Relaxed structures: I4/mmm Ca4Bi2O(001) on P42/mnm TiO2(100)

3 cells of Ca4Bi2O(001) on 5 of TiO2(100), with [010] along [010]; the film is strained by +4.4% and −2.9% in the plane and −0.1% along its normal. The learned potential PET-MAD placed the film on the substrate, for up to three pairs of terminations. DFT then relaxed up to 6 Å on each side of the interface, with the rest of the substrate held and the rest of the film rigid, and the same atoms of each slab alone.

The interface (18 Bi, 36 Ca, 89 O and 40 Ti atoms), relaxed in r2SCAN+rVV10:
183
Lattice="0 4.5875 0 -14.787 0 0 0 0 56" pbc="T T F"
O -11.831 1.715 7
O -8.874 1.715 7
O -5.917 1.715 7
O -2.959 1.715 7
O -0.002 1.715 7
Ti -13.312 2.211 7.975
Ti -10.354 2.211 7.975
Ti -7.397 2.211 7.975
Ti -4.44 2.211 7.975
Ti -1.482 2.211 7.975
O -14.784 3.413 8.757
O -11.827 3.413 8.757
O -8.87 3.413 8.757
O -5.912 3.413 8.757
O -2.955 3.413 8.757
O -13.307 1.005 9.344
O -10.35 1.005 9.344
O -7.393 1.005 9.344
O -4.435 1.005 9.344
O -1.478 1.005 9.344
Ti -11.839 4.555 10.217
Ti -8.882 4.555 10.217
Ti -5.924 4.555 10.217
Ti -2.967 4.555 10.217
Ti -0.01 4.555 10.217
O -13.309 3.74 11.112
O -10.352 3.74 11.112
O -7.394 3.74 11.112
O -4.437 3.74 11.112
O -1.479 3.74 11.112
O -11.829 1.45 11.626
O -8.872 1.45 11.626
O -5.914 1.45 11.626
O -2.957 1.45 11.626
O 0 1.45 11.626
Ti -13.308 2.294 12.531
Ti -10.351 2.294 12.531
Ti -7.394 2.294 12.531
Ti -4.436 2.294 12.531
Ti -1.479 2.294 12.531
O -11.83 3.192 13.429
O -8.872 3.192 13.429
O -5.915 3.192 13.429
O -2.957 3.192 13.429
O 0 3.192 13.429
O -13.308 0.898 13.927
O -10.351 0.898 13.927
O -7.394 0.898 13.927
O -4.436 0.898 13.927
O -1.479 0.898 13.927
Ti -11.83 0 14.824
Ti -8.872 0 14.824
Ti -5.915 0 14.824
Ti -2.957 0 14.824
Ti 0 0 14.824
O -13.308 3.689 15.722
O -10.351 3.689 15.722
O -7.394 3.689 15.722
O -4.436 3.689 15.722
O -1.479 3.689 15.722
O -11.83 1.396 16.22
O -8.872 1.396 16.22
O -5.915 1.396 16.22
O -2.957 1.396 16.22
O 0 1.396 16.22
Ti -13.308 2.294 17.118
Ti -10.351 2.294 17.118
Ti -7.394 2.294 17.118
Ti -4.436 2.294 17.118
Ti -1.479 2.294 17.118
O -11.83 3.192 18.016
O -8.872 3.192 18.016
O -5.915 3.192 18.016
O -2.957 3.192 18.016
O 0 3.192 18.016
O -13.308 0.898 18.514
O -10.351 0.898 18.514
O -7.394 0.898 18.514
O -4.436 0.898 18.514
O -1.479 0.898 18.514
Ti -11.83 0 19.412
Ti -8.872 0 19.412
Ti -5.915 0 19.412
Ti -2.957 0 19.412
Ti 0 0 19.412
O -13.309 3.72 20.341
O -10.357 3.705 20.324
O -7.389 3.708 20.322
O -4.441 3.708 20.322
O -1.473 3.706 20.324
O -5.915 1.423 20.842
O -14.772 1.42 20.86
O -11.845 1.42 20.86
O -8.872 1.385 20.873
O -2.959 1.385 20.873
Ti -10.367 2.284 21.658
Ti -7.37 2.306 21.709
Ti -4.46 2.305 21.71
Ti -1.464 2.284 21.658
Ti -13.309 2.287 21.789
O -8.878 3.305 22.551
O -2.953 3.305 22.551
O -11.824 3.308 22.663
O -5.916 3.331 22.659
O -0.007 3.308 22.663
O -10.387 1.11 23.209
O -7.359 1.121 23.223
O -4.473 1.12 23.223
O -1.445 1.11 23.209
O -13.309 1.074 23.258
Ti -8.876 0.02 23.781
Ti -2.956 0.02 23.783
Ti -11.791 4.52 24.026
Ti -0.042 4.52 24.025
Ti -5.917 4.527 24.078
O -10.237 3.971 24.95
O -7.487 3.979 24.957
O -4.346 3.979 24.957
O -1.594 3.971 24.95
O -13.31 3.973 25.054
Ca -8.722 3.588 26.812
Ca -3.121 3.588 26.815
Ca -13.316 3.632 27.288
Bi -5.922 1.403 27.532
Bi -10.919 1.353 27.708
Bi -0.927 1.352 27.709
Ca -8.374 1.356 29.915
Ca -3.473 1.356 29.916
Ca -5.923 3.659 29.95
Ca -13.317 1.356 30.017
Ca -10.828 3.653 30.02
Ca -1.018 3.652 30.021
O -13.317 3.65 30.13
O -8.39 3.651 30.227
O -3.456 3.651 30.226
Bi -10.852 1.356 32.26
Bi -5.923 1.356 32.26
Bi -0.994 1.356 32.26
Ca -13.317 3.65 32.631
Ca -8.388 3.65 32.631
Ca -3.459 3.65 32.631
Ca -10.852 1.356 35.488
Ca -5.923 1.356 35.488
Ca -0.994 1.356 35.488
Bi -13.317 3.65 35.859
Bi -8.388 3.65 35.859
Bi -3.459 3.65 35.859
Ca -13.317 1.356 38.174
O -10.852 1.356 38.174
Ca -8.388 1.356 38.174
O -5.923 1.356 38.174
Ca -3.459 1.356 38.174
O -0.994 1.356 38.174
Ca -10.852 3.65 38.174
Ca -5.923 3.65 38.174
Ca -0.994 3.65 38.174
Bi -13.317 3.65 40.489
Bi -8.388 3.65 40.489
Bi -3.459 3.65 40.489
Ca -10.852 1.356 40.861
Ca -5.923 1.356 40.861
Ca -0.994 1.356 40.861
Ca -13.317 3.65 43.717
Ca -8.388 3.65 43.717
Ca -3.459 3.65 43.717
Bi -10.852 1.356 44.088
Bi -5.923 1.356 44.088
Bi -0.994 1.356 44.088
Ca -13.318 1.354 46.389
Ca -8.389 1.354 46.389
Ca -3.46 1.354 46.389
Ca -10.854 3.65 46.418
Ca -5.925 3.65 46.418
Ca -0.996 3.65 46.418
O -13.318 3.648 46.471
O -8.389 3.648 46.471
O -3.46 3.648 46.471
Bi -10.858 1.356 48.787
Bi -5.929 1.356 48.787
Bi -1 1.356 48.787
Ca -13.32 3.649 48.921
Ca -8.391 3.649 48.921
Ca -3.462 3.649 48.921

The strained slab of I4/mmm Ca4Bi2O(001) alone (18 Bi, 36 Ca and 9 O atoms), relaxed in r2SCAN+rVV10:
63
Lattice="0 4.5875 0 -14.787 0 0 0 0 34.56" pbc="T T F"
Ca -13.323 3.642 6.519
Ca -8.396 3.642 6.519
Ca -3.466 3.643 6.519
Bi -10.86 1.348 6.686
Bi -5.931 1.348 6.686
Bi -1.002 1.348 6.686
O -13.324 3.642 8.978
Ca -10.857 3.642 9.026
O -8.396 3.642 8.977
Ca -5.928 3.642 9.025
O -3.466 3.642 8.978
Ca -1 3.643 9.026
Ca -13.322 1.348 9.05
Ca -8.392 1.348 9.051
Ca -3.464 1.348 9.051
Bi -10.858 1.349 11.372
Bi -5.929 1.349 11.372
Bi -1 1.349 11.372
Ca -13.322 3.643 11.744
Ca -8.393 3.643 11.744
Ca -3.464 3.643 11.744
Ca -10.858 1.349 14.6
Ca -5.929 1.349 14.6
Ca -1 1.349 14.6
Bi -13.322 3.643 14.971
Bi -8.393 3.643 14.971
Bi -3.464 3.643 14.971
Ca -13.322 1.349 17.286
O -10.858 1.349 17.286
Ca -8.393 1.349 17.286
O -5.929 1.349 17.286
Ca -3.464 1.349 17.286
O -1 1.349 17.286
Ca -10.858 3.643 17.286
Ca -5.929 3.643 17.286
Ca -1 3.643 17.286
Bi -13.322 3.643 19.601
Bi -8.393 3.643 19.601
Bi -3.464 3.643 19.601
Ca -10.858 1.349 19.973
Ca -5.929 1.349 19.973
Ca -1 1.349 19.973
Ca -13.322 3.643 22.829
Ca -8.393 3.643 22.829
Ca -3.464 3.643 22.829
Bi -10.858 1.349 23.2
Bi -5.929 1.349 23.2
Bi -1 1.349 23.2
Ca -13.323 1.346 25.502
Ca -8.395 1.346 25.502
Ca -3.465 1.346 25.502
Ca -10.86 3.643 25.53
Ca -5.931 3.643 25.53
Ca -1.002 3.643 25.53
O -13.324 3.641 25.583
O -8.395 3.641 25.583
O -3.466 3.641 25.583
Bi -10.864 1.348 27.899
Bi -5.935 1.348 27.899
Bi -1.006 1.348 27.899
Ca -13.326 3.641 28.033
Ca -8.397 3.641 28.033
Ca -3.468 3.641 28.033
